Relaxed structures from a DFT study of the etch step (*N)2(*NH)SiF + H2S(g) → (*N)2SiF(SH)···*NH2 (H2S adding across the Si-N back bond (to *NH)) on β-Si3N4(0001) with 6.0 NH2 and 6.0 NH per nm²

They can include metastable forms, forms that only their symmetry keeps from distorting, and reference structures, such as a clean host or a free molecule. Many lattices were held, and may come from another functional. Learned potentials proposed many of the starting structures, and made any amorphous part.

A slab (1 F, 45 H, 68 N, 1 S and 45 Si atoms), relaxed in r2SCAN+rVV10 with the first 60 atoms held:
160
Lattice="13.1581 0 0 -6.5791 11.3953 0 0 0 25" pbc="T T F"
H 10.907 0.976 6
H 6.859 1.361 6
H 1.971 1.461 6
H 4.328 4.775 6
H 0.28 5.159 6
H 8.55 5.26 6
H -2.251 8.573 6
H 6.859 8.958 6
H 1.971 9.058 6
H 4.546 1.866 6.36
H -0.657 2.727 6.36
H 9.269 3.005 6.359
H -2.033 5.664 6.36
H 5.922 6.525 6.36
H 2.689 6.803 6.359
H 4.546 9.463 6.36
H -0.657 10.323 6.36
H -3.89 10.602 6.359
N 8.772 0 7.197
Si 10.487 0.212 7.197
Si 7.731 1.379 7.197
Si 1.52 2.207 7.197
N -0.203 2.392 7.197
N 4.609 2.426 7.197
N 8.752 2.779 7.197
N 2.193 3.798 7.197
Si 3.908 4.011 7.197
Si 1.152 5.177 7.197
Si 8.099 6.006 7.197
N -1.97 6.225 7.197
N 6.376 6.191 7.197
N 2.173 6.577 7.197
N -4.386 7.597 7.197
Si -2.672 7.809 7.197
Si 7.731 8.975 7.197
Si 1.52 9.804 7.197
N -0.203 9.989 7.197
N 4.609 10.023 7.197
N -4.406 10.375 7.197
N 4.386 0 8.649
N 10.985 1.02 8.649
N 1.97 1.372 8.649
N 6.783 1.406 8.649
Si 5.059 1.591 8.649
Si -1.152 2.42 8.649
Si 9.251 3.586 8.649
N -2.193 3.799 8.649
N 4.406 4.818 8.649
N 0.203 5.205 8.649
N 8.549 5.171 8.649
Si -1.52 5.389 8.649
Si 5.427 6.218 8.649
Si 2.672 7.384 8.649
N 4.386 7.597 8.649
N -2.173 8.617 8.649
N 1.97 8.969 8.649
N 6.782 9.003 8.649
Si 5.059 9.188 8.649
Si -1.152 10.017 8.649
Si -3.908 11.183 8.649
N 8.773 0.001 10.131
Si 10.494 0.199 10.103
Si 7.74 1.391 10.102
Si 1.507 2.216 10.086
N -0.218 2.39 10.098
N 4.617 2.415 10.095
N 8.762 2.793 10.096
N 2.192 3.804 10.125
Si 3.914 4.001 10.101
Si 1.157 5.194 10.102
Si 8.086 6.005 10.102
N -1.962 6.21 10.094
N 6.36 6.186 10.095
N 2.18 6.593 10.095
N -4.386 7.595 10.129
Si -2.665 7.797 10.102
Si 7.737 8.984 10.102
Si 1.505 9.805 10.102
N -0.22 9.99 10.095
N 4.618 10.01 10.094
N -4.402 10.389 10.094
N 1.971 1.387 11.533
N 4.384 0.001 11.649
N 10.992 0.999 11.559
N 6.794 1.419 11.555
Si 5.075 1.584 11.552
Si -1.162 2.401 11.562
Si 9.249 3.602 11.558
N 4.41 4.8 11.558
N 0.215 5.218 11.556
N 8.535 5.175 11.556
Si -1.506 5.388 11.559
Si 5.418 6.206 11.558
Si 2.668 7.403 11.556
N 4.386 7.596 11.646
N -2.172 8.603 11.554
N 1.952 8.975 11.555
N 6.794 9.007 11.553
Si 5.077 9.183 11.556
Si -1.166 10.004 11.556
Si -3.914 11.194 11.554
N -2.187 3.795 11.657
N 4.556 2.455 12.932
N 8.753 2.725 12.937
N 6.421 6.213 12.941
N -2.021 6.259 12.934
N 2.172 6.529 12.938
N -0.159 10.014 12.935
N 4.562 10.048 12.936
N -4.438 10.343 12.93
Si 10.475 0.223 13.025
Si 7.724 1.363 13.016
Si 1.541 2.239 12.953
N -0.147 2.4 12.953
Si 3.898 4.031 13.023
Si 1.139 5.173 13.021
Si 8.118 6.012 13.019
Si -2.687 7.834 13.022
Si 7.717 8.969 13.022
Si 1.535 9.804 13.02
N 2.191 3.805 13.168
N -4.391 7.604 13.179
N 2.189 11.394 13.182
H 9.513 2.672 13.618
H -0.474 3.105 13.619
H -2.439 5.627 13.619
H 2.923 6.492 13.627
H 6.086 6.9 13.619
H 4.163 9.413 13.628
H -0.514 10.668 13.632
H 4.298 1.826 13.685
H -3.787 10.431 13.706
F 2.027 1.409 14.255
N 10.905 1.131 14.427
N 6.727 1.31 14.432
N 4.326 4.917 14.436
N 0.142 5.082 14.422
N 8.687 5.18 14.422
N -2.237 8.72 14.433
N 6.715 8.884 14.428
N 2.092 8.974 14.428
H 11.883 1.321 14.594
H 6.147 2.119 14.612
H 8.387 4.224 14.555
H 5.299 5.145 14.584
H -0.543 5.812 14.566
H 1.773 8.027 14.575
H -1.252 8.891 14.582
H 6.082 9.659 14.577
H 10.446 0.843 15.281
H 7.231 1.042 15.268
H 3.866 4.624 15.287
H 0.611 4.828 15.282
H 8.634 5.711 15.281
H -2.689 8.407 15.283
H 7.229 8.675 15.276
H 2.058 9.516 15.282
H 1.005 2.099 15.946
S 0.304 2.627 16.965
H 1.046 1.981 17.875

A slab (1 F, 45 H, 68 N, 1 S and 45 Si atoms), relaxed in r2SCAN+rVV10 with the first 60 atoms held:
160
Lattice="13.1581 0 0 -6.5791 11.3953 0 0 0 25" pbc="T T F"
H 10.907 0.976 6
H 6.859 1.361 6
H 1.971 1.461 6
H 4.328 4.775 6
H 0.28 5.159 6
H 8.55 5.26 6
H -2.251 8.573 6
H 6.859 8.958 6
H 1.971 9.058 6
H 4.546 1.866 6.36
H -0.657 2.727 6.36
H 9.269 3.005 6.359
H -2.033 5.664 6.36
H 5.922 6.525 6.36
H 2.689 6.803 6.359
H 4.546 9.463 6.36
H -0.657 10.323 6.36
H -3.89 10.602 6.359
N 8.772 0 7.197
Si 10.487 0.212 7.197
Si 7.731 1.379 7.197
Si 1.52 2.207 7.197
N -0.203 2.392 7.197
N 4.609 2.426 7.197
N 8.752 2.779 7.197
N 2.193 3.798 7.197
Si 3.908 4.011 7.197
Si 1.152 5.177 7.197
Si 8.099 6.006 7.197
N -1.97 6.225 7.197
N 6.376 6.191 7.197
N 2.173 6.577 7.197
N -4.386 7.597 7.197
Si -2.672 7.809 7.197
Si 7.731 8.975 7.197
Si 1.52 9.804 7.197
N -0.203 9.989 7.197
N 4.609 10.023 7.197
N -4.406 10.375 7.197
N 4.386 0 8.649
N 10.985 1.02 8.649
N 1.97 1.372 8.649
N 6.783 1.406 8.649
Si 5.059 1.591 8.649
Si -1.152 2.42 8.649
Si 9.251 3.586 8.649
N -2.193 3.799 8.649
N 4.406 4.818 8.649
N 0.203 5.205 8.649
N 8.549 5.171 8.649
Si -1.52 5.389 8.649
Si 5.427 6.218 8.649
Si 2.672 7.384 8.649
N 4.386 7.597 8.649
N -2.173 8.617 8.649
N 1.97 8.969 8.649
N 6.782 9.003 8.649
Si 5.059 9.188 8.649
Si -1.152 10.017 8.649
Si -3.908 11.183 8.649
Si 10.498 0.19 10.097
Si 7.747 1.372 10.092
Si 1.513 2.193 10.138
N -0.219 2.401 10.09
N 4.625 2.422 10.092
N 8.765 2.782 10.093
N 2.193 3.787 10.122
Si 3.908 4.002 10.097
Si 1.163 5.174 10.096
Si 8.083 6.014 10.097
N -1.951 6.219 10.095
N 6.36 6.19 10.093
N 2.171 6.587 10.092
N -4.383 7.599 10.124
Si -2.664 7.804 10.104
Si 7.742 8.991 10.102
Si 1.5 9.797 10.103
N -0.223 9.991 10.097
N 4.626 10.008 10.097
N -4.4 10.397 10.103
N 2.205 11.383 10.119
N 6.815 1.376 11.538
Si 5.103 1.605 11.547
Si -1.202 2.421 11.492
Si 9.234 3.609 11.543
N 4.374 4.832 11.536
N 8.531 5.18 11.549
Si 5.408 6.208 11.55
N 6.792 8.984 11.549
N 10.997 0.995 11.564
N 1.899 1.374 11.613
N 10.956 3.811 11.638
N 0.222 5.165 11.554
Si -1.493 5.398 11.553
Si 2.659 7.388 11.557
N 4.377 7.596 11.649
N -2.177 8.61 11.555
N 1.943 8.961 11.555
Si 5.08 9.172 11.553
Si -1.178 10.023 11.558
Si -3.927 11.214 11.579
N 4.381 0.027 11.652
N 4.766 2.567 12.915
N 8.739 2.721 12.916
N 6.41 6.194 12.936
N -2.007 6.265 12.93
N 2.161 6.504 12.938
N -0.171 10.003 12.94
N 4.578 10.039 12.939
N -4.45 10.308 12.927
Si 10.454 0.188 13.017
Si 7.721 1.353 13.01
N -0.206 2.432 12.967
Si 3.918 4.038 13.008
Si 1.176 5.116 13.011
Si 8.104 6.003 13.013
Si -2.688 7.838 13.023
Si 7.713 8.941 13.02
Si 1.521 9.79 13.016
N 2.179 11.382 13.145
Si 1.64 2.104 13.242
N 2.214 3.74 13.168
N 8.77 7.581 13.179
H -0.372 3.334 13.465
H -0.756 1.796 13.59
H -2.389 5.629 13.627
H 2.915 6.473 13.628
H 6.071 6.867 13.626
H 4.168 9.4 13.622
H 4.528 1.944 13.678
H 9.279 2.983 13.731
H -3.852 10.46 13.732
H -0.536 10.635 13.651
F 2.866 1.218 13.926
N 11.044 0.961 14.439
N 4.281 4.947 14.432
N 0.135 4.981 14.372
N 8.636 5.155 14.437
N -2.246 8.704 14.444
N 6.715 8.843 14.431
N 2.1 8.977 14.42
N 6.792 1.304 14.464
H 5.246 5.162 14.638
H -0.522 5.715 14.585
H 1.79 8.032 14.598
H -1.267 8.866 14.629
H 6.086 9.618 14.587
H 6.229 2.099 14.727
H 8.103 4.33 14.683
H 11.796 0.565 14.991
H 10.477 1.572 15.007
H 0.495 4.498 15.188
H 8.694 5.768 15.243
H 7.262 0.896 15.261
H 3.77 4.658 15.256
H -2.753 8.464 15.283
H 7.243 8.652 15.274
H 2.142 9.529 15.266
S 0.811 1.842 15.474
H 1.938 1.409 16.047

A slab (1 F, 45 H, 68 N, 1 S and 45 Si atoms), relaxed in r2SCAN+rVV10 with the first 60 atoms held:
160
Lattice="13.1581 0 0 -6.5791 11.3953 0 0 0 25" pbc="T T F"
H 10.907 0.976 6
H 6.859 1.361 6
H 1.971 1.461 6
H 4.328 4.775 6
H 0.28 5.159 6
H 8.55 5.26 6
H -2.251 8.573 6
H 6.859 8.958 6
H 1.971 9.058 6
H 4.546 1.866 6.36
H -0.657 2.727 6.36
H 9.269 3.005 6.359
H -2.033 5.664 6.36
H 5.922 6.525 6.36
H 2.689 6.803 6.359
H 4.546 9.463 6.36
H -0.657 10.323 6.36
H -3.89 10.602 6.359
N 8.772 0 7.197
Si 10.487 0.212 7.197
Si 7.731 1.379 7.197
Si 1.52 2.207 7.197
N -0.203 2.392 7.197
N 4.609 2.426 7.197
N 8.752 2.779 7.197
N 2.193 3.798 7.197
Si 3.908 4.011 7.197
Si 1.152 5.177 7.197
Si 8.099 6.006 7.197
N -1.97 6.225 7.197
N 6.376 6.191 7.197
N 2.173 6.577 7.197
N -4.386 7.597 7.197
Si -2.672 7.809 7.197
Si 7.731 8.975 7.197
Si 1.52 9.804 7.197
N -0.203 9.989 7.197
N 4.609 10.023 7.197
N -4.406 10.375 7.197
N 4.386 0 8.649
N 10.985 1.02 8.649
N 1.97 1.372 8.649
N 6.783 1.406 8.649
Si 5.059 1.591 8.649
Si -1.152 2.42 8.649
Si 9.251 3.586 8.649
N -2.193 3.799 8.649
N 4.406 4.818 8.649
N 0.203 5.205 8.649
N 8.549 5.171 8.649
Si -1.52 5.389 8.649
Si 5.427 6.218 8.649
Si 2.672 7.384 8.649
N 4.386 7.597 8.649
N -2.173 8.617 8.649
N 1.97 8.969 8.649
N 6.782 9.003 8.649
Si 5.059 9.188 8.649
Si -1.152 10.017 8.649
Si -3.908 11.183 8.649
Si 10.498 0.19 10.097
Si 7.746 1.373 10.093
Si 1.513 2.192 10.14
N -0.219 2.401 10.09
N 4.625 2.421 10.092
N 8.765 2.782 10.093
N 2.194 3.787 10.121
Si 3.909 4.001 10.097
Si 1.164 5.174 10.095
Si 8.084 6.014 10.097
N -1.952 6.218 10.094
N 6.36 6.189 10.092
N 2.171 6.587 10.092
N -4.383 7.599 10.125
Si -2.664 7.804 10.104
Si 7.742 8.992 10.102
Si 1.5 9.797 10.103
N -0.223 9.992 10.097
N 4.626 10.008 10.096
N -4.4 10.398 10.103
N 2.204 11.383 10.121
N 6.814 1.378 11.539
Si 5.101 1.603 11.548
Si -1.202 2.421 11.492
Si 9.233 3.609 11.543
N 4.378 4.83 11.537
N 8.53 5.179 11.55
Si 5.409 6.207 11.549
N 6.792 8.984 11.549
N 10.999 0.993 11.564
N 1.898 1.377 11.617
N 10.956 3.81 11.638
N 0.221 5.166 11.553
Si -1.495 5.397 11.552
Si 2.662 7.39 11.554
N 4.379 7.595 11.645
N -2.175 8.608 11.556
N 1.943 8.962 11.555
Si 5.081 9.171 11.55
Si -1.18 10.021 11.558
Si -3.929 11.216 11.581
N 4.38 0.025 11.652
N 4.756 2.559 12.918
N 8.741 2.72 12.916
N 6.41 6.196 12.936
N -2.008 6.262 12.93
N 2.169 6.506 12.935
N -0.171 10.003 12.94
N 4.573 10.034 12.936
N -4.448 10.306 12.927
Si 10.453 0.185 13.014
Si 7.72 1.353 13.012
N -0.206 2.434 12.967
Si 3.92 4.037 13.008
Si 1.181 5.122 13.003
Si 8.104 6.003 13.013
Si -2.687 7.837 13.025
Si 7.714 8.94 13.021
Si 1.519 9.79 13.016
N 2.179 11.382 13.148
Si 1.634 2.114 13.249
N 2.215 3.747 13.162
N 8.771 7.58 13.178
H -0.37 3.333 13.468
H -0.74 1.796 13.597
H -2.387 5.626 13.629
H 2.925 6.467 13.622
H 6.073 6.871 13.626
H 4.155 9.395 13.614
H -0.535 10.639 13.649
H 4.505 1.936 13.677
H 9.275 2.987 13.733
H -3.857 10.463 13.735
F 2.849 1.206 13.933
N 11.05 0.953 14.441
N 4.281 4.946 14.433
N 0.139 4.999 14.374
N 8.633 5.152 14.438
N -2.242 8.698 14.444
N 6.714 8.842 14.429
N 2.1 8.974 14.418
N 6.79 1.301 14.463
H 5.247 5.162 14.632
H -0.502 5.756 14.56
H 1.799 8.024 14.586
H -1.266 8.873 14.629
H 6.065 9.605 14.566
H 6.209 2.083 14.725
H 8.087 4.335 14.681
H 11.785 0.518 14.986
H 10.445 1.498 15.037
H 0.573 4.629 15.211
H 8.688 5.767 15.242
H 7.247 0.885 15.263
H 3.789 4.624 15.258
H -2.755 8.474 15.285
H 7.243 8.687 15.279
H 2.128 9.519 15.269
S 0.983 1.809 15.513
H -0.174 2.482 15.615

A slab (1 F, 45 H, 68 N, 1 S and 45 Si atoms), relaxed in r2SCAN+rVV10 with the first 60 atoms held:
160
Lattice="13.1581 0 0 -6.5791 11.3953 0 0 0 25" pbc="T T F"
H 10.907 0.976 6
H 6.859 1.361 6
H 1.971 1.461 6
H 4.328 4.775 6
H 0.28 5.159 6
H 8.55 5.26 6
H -2.251 8.573 6
H 6.859 8.958 6
H 1.971 9.058 6
H 4.546 1.866 6.36
H -0.657 2.727 6.36
H 9.268 3.005 6.359
H -2.033 5.664 6.36
H 5.922 6.525 6.36
H 2.69 6.803 6.359
H 4.546 9.463 6.36
H -0.657 10.323 6.36
H -3.89 10.602 6.359
N 8.772 0 7.197
Si 10.487 0.212 7.197
Si 7.731 1.378 7.197
Si 1.52 2.207 7.197
N -0.203 2.392 7.197
N 4.609 2.426 7.197
N 8.752 2.779 7.197
N 2.193 3.798 7.197
Si 3.908 4.011 7.197
Si 1.152 5.177 7.197
Si 8.099 6.006 7.197
N -1.97 6.225 7.197
N 6.376 6.19 7.197
N 2.173 6.577 7.197
N -4.386 7.597 7.197
Si -2.672 7.809 7.197
Si 7.731 8.975 7.197
Si 1.52 9.804 7.197
N -0.203 9.989 7.197
N 4.609 10.023 7.197
N -4.406 10.375 7.197
N 4.386 0 8.649
N 10.985 1.02 8.649
N 1.97 1.372 8.649
N 6.782 1.406 8.649
Si 5.059 1.591 8.649
Si -1.152 2.42 8.649
Si 9.251 3.586 8.649
N -2.193 3.798 8.649
N 4.406 4.818 8.649
N 0.203 5.205 8.649
N 8.549 5.171 8.649
Si -1.52 5.39 8.649
Si 5.427 6.218 8.649
Si 2.672 7.384 8.649
N 4.386 7.597 8.649
N -2.173 8.617 8.649
N 1.97 8.969 8.649
N 6.782 9.003 8.649
Si 5.059 9.188 8.649
Si -1.152 10.017 8.649
Si -3.908 11.183 8.649
Si 10.497 0.191 10.096
Si 7.747 1.372 10.092
Si 1.513 2.193 10.138
N -0.218 2.401 10.09
N 4.625 2.422 10.092
N 8.765 2.782 10.094
N 2.193 3.787 10.122
Si 3.908 4.002 10.098
Si 1.163 5.174 10.096
Si 8.083 6.014 10.098
N -1.951 6.219 10.095
N 6.359 6.19 10.094
N 2.172 6.586 10.092
N -4.384 7.599 10.126
Si -2.665 7.804 10.104
Si 7.74 8.992 10.103
Si 1.5 9.797 10.103
N -0.223 9.991 10.098
N 4.625 10.008 10.097
N -4.4 10.397 10.103
N 2.204 11.383 10.119
N 6.814 1.374 11.538
Si 5.102 1.604 11.547
Si -1.2 2.421 11.492
Si 9.236 3.609 11.544
N 4.374 4.833 11.537
N 10.996 0.997 11.561
N 1.9 1.375 11.614
N -2.2 3.811 11.638
N 0.223 5.165 11.554
N 8.533 5.18 11.55
Si -1.493 5.398 11.553
Si 5.407 6.209 11.55
Si 2.658 7.388 11.558
N -2.177 8.611 11.556
N 1.942 8.961 11.555
N 6.79 8.986 11.551
Si 5.078 9.174 11.555
Si -1.179 10.023 11.558
Si -3.927 11.215 11.579
N 4.381 0.027 11.652
N 4.376 7.597 11.651
N 4.766 2.567 12.915
N 8.74 2.721 12.916
N 6.409 6.196 12.936
N -2.007 6.266 12.929
N 2.16 6.504 12.939
N -0.172 10.003 12.941
N 4.572 10.041 12.942
N -4.448 10.308 12.927
Si 10.451 0.194 13.014
Si 7.72 1.355 13.01
N -0.204 2.427 12.966
Si 3.918 4.038 13.008
Si 1.175 5.115 13.012
Si 8.103 6.004 13.012
Si -2.687 7.839 13.024
Si 7.713 8.942 13.021
Si 1.519 9.791 13.015
N 2.177 11.383 13.142
Si 1.64 2.104 13.243
N 2.215 3.741 13.169
N 8.771 7.582 13.179
H -0.375 3.325 13.469
H -0.753 1.781 13.585
H -2.375 5.628 13.633
H 2.915 6.47 13.627
H 6.074 6.872 13.625
H 4.145 9.402 13.615
H 4.523 1.943 13.675
H 9.219 3.038 13.749
H -3.851 10.461 13.732
H -0.536 10.637 13.65
F 2.866 1.217 13.927
N 11.058 0.969 14.428
N 4.282 4.948 14.431
N 0.134 4.98 14.373
N 8.624 5.153 14.442
N -2.244 8.703 14.444
N 6.711 8.843 14.428
N 2.1 8.977 14.419
N 6.791 1.307 14.464
H 5.245 5.17 14.635
H -0.514 5.721 14.592
H 1.793 8.03 14.591
H -1.266 8.867 14.631
H 6.06 9.605 14.561
H 6.222 2.099 14.721
H 8.05 4.362 14.708
H 11.764 0.532 15.009
H 10.532 1.644 14.961
H 0.493 4.491 15.186
H 8.714 5.776 15.236
H 7.269 0.913 15.264
H 3.772 4.659 15.256
H -2.757 8.472 15.284
H 7.236 8.683 15.279
H 2.127 9.527 15.267
S 0.816 1.85 15.478
H 1.959 1.46 16.052
